Relaxed structures: I-42d CdSnAs2(110) on F-43m CdS(110)

1 cell of CdSnAs2(110) on 2 of CdS(110), with [1-1-1] along [1-1-2]; the film is strained by −2.2% and −4.2% in the plane and +2.5% along its normal. The learned potential PET-MAD placed the film on the substrate, for up to three pairs of terminations. DFT then relaxed up to 6 Å on each side of the interface, with the rest of the substrate held and the rest of the film rigid, and the same atoms of each slab alone.

The interface (22 As, 33 Cd, 22 S and 11 Sn atoms), relaxed in r2SCAN+rVV10:
88
Lattice="4.1451 5.862 0 -4.1451 5.862 0 0 0 60.48" pbc="T T F"
S -2.065 7.452 7.457
S 2.08 7.452 7.457
Cd 0.007 0.443 8.106
Cd 0.007 6.305 8.106
Cd -2.067 2.965 9.554
Cd 2.078 2.965 9.554
S 0.005 4.418 9.723
S 0.005 10.28 9.723
S -2.069 7.373 11.695
S 2.076 7.373 11.695
Cd 0.003 0.048 11.789
Cd 0.003 5.91 11.789
Cd -2.073 2.931 13.799
Cd 2.073 2.931 13.799
S 0 4.396 13.799
S 0 10.258 13.799
Cd 0 0 15.872
Cd 0 5.862 15.872
S -2.073 7.327 15.872
S 2.073 7.327 15.872
Cd -2.073 2.931 17.944
Cd 2.073 2.931 17.944
S 0 4.396 17.944
S 0 10.258 17.944
Cd 0 0 20.017
Cd 0 5.862 20.017
S -2.073 7.327 20.017
S 2.073 7.327 20.017
Cd -2.073 2.931 22.089
Cd 2.073 2.931 22.089
S 0 4.396 22.089
S 0 10.258 22.089
Cd 0.002 5.889 24.131
S -2.076 7.326 24.14
Cd -0.002 0.006 24.156
S 2.076 7.343 24.18
Cd 2.074 2.94 26.205
Cd -2.07 2.971 26.241
S 0.012 4.397 26.165
S -0.008 10.271 26.228
S -2.059 7.29 28.214
Cd -0.053 5.778 28.292
S 2.062 7.313 28.336
Cd -4.094 5.82 28.353
As 0.073 4.278 30.377
As -0.021 10.07 30.42
Sn -1.981 2.813 30.471
Cd -2.112 8.477 30.471
As 2.044 7.121 32.562
Sn -0.006 11.477 32.623
Cd 0.012 5.479 32.659
As -2.037 7.083 32.677
Sn -2.066 8.518 34.844
Cd 2.056 8.464 34.831
As -0.002 10.057 34.804
As -0.005 4.158 34.901
As -2.058 7.131 37.041
Cd 0.016 11.43 37.047
Sn -0.004 5.581 37.067
As 2.069 7.099 37.086
As -0.002 4.168 39.254
Cd -2.056 8.5 39.293
Sn 2.071 8.512 39.274
As 0.015 10.063 39.299
Cd 0.016 5.568 41.485
As -2.076 7.099 41.525
As 2.087 7.131 41.479
Sn -0.003 11.443 41.505
As 0.015 4.201 43.737
Sn -2.074 8.512 43.712
Cd 2.089 8.5 43.731
As -0.002 10.03 43.692
Sn -0.004 5.581 45.944
As -2.058 7.131 45.917
Cd 0.016 11.43 45.923
As 2.069 7.099 45.963
Sn 2.066 8.514 48.135
Cd -2.06 8.554 48.105
As -0.018 4.213 48.188
As 0.028 10.094 48.171
As -1.965 7.135 50.327
As 2.056 7.068 50.287
Sn 0.065 11.503 50.392
Cd 0.021 5.44 50.589
Cd -1.972 3.064 52.081
Sn 2.011 3.119 52.128
As 0.005 10.301 52.71
As 0.048 4.36 53.036

The strained slab of I-42d CdSnAs2(110) alone (22 As, 11 Cd and 11 Sn atoms), relaxed in r2SCAN+rVV10:
44
Lattice="4.1451 5.862 0 -4.1451 5.862 0 0 0 38.4" pbc="T T F"
As -0.017 4.36 7.632
As 0.032 10.322 7.985
Sn -1.98 3.139 8.582
Cd 2.011 3.092 8.609
Cd -0.027 5.414 10.099
As 1.968 7.125 10.347
Sn -0.035 11.526 10.3
As -2.031 7.096 10.411
As 0.023 4.225 12.518
As -0.001 10.102 12.495
Sn -2.05 8.545 12.565
Cd 2.074 8.537 12.592
As -2.063 7.139 14.736
Cd 0.012 11.438 14.742
Sn -0.008 5.589 14.763
As 2.065 7.106 14.782
As -0.006 4.175 16.95
Cd -2.06 8.507 16.988
Sn 2.067 8.52 16.97
As 0.011 10.07 16.995
Cd 0.012 5.576 19.181
As -2.08 7.106 19.221
As 2.082 7.139 19.175
Sn -0.008 11.451 19.201
As 0.011 4.208 21.433
Sn -2.078 8.52 21.408
Cd 2.085 8.507 21.427
As -0.006 10.037 21.388
Sn -0.008 5.589 23.64
As -2.063 7.139 23.613
Cd 0.012 11.438 23.619
As 2.065 7.106 23.659
Sn 2.062 8.522 25.831
Cd -2.064 8.562 25.801
As -0.022 4.221 25.884
As 0.023 10.101 25.867
As -1.969 7.143 28.023
As 2.052 7.075 27.983
Sn 0.06 11.511 28.087
Cd 0.017 5.447 28.285
Cd -1.977 3.072 29.777
Sn 2.007 3.127 29.824
As 0.001 10.308 30.406
As 0.043 4.368 30.732
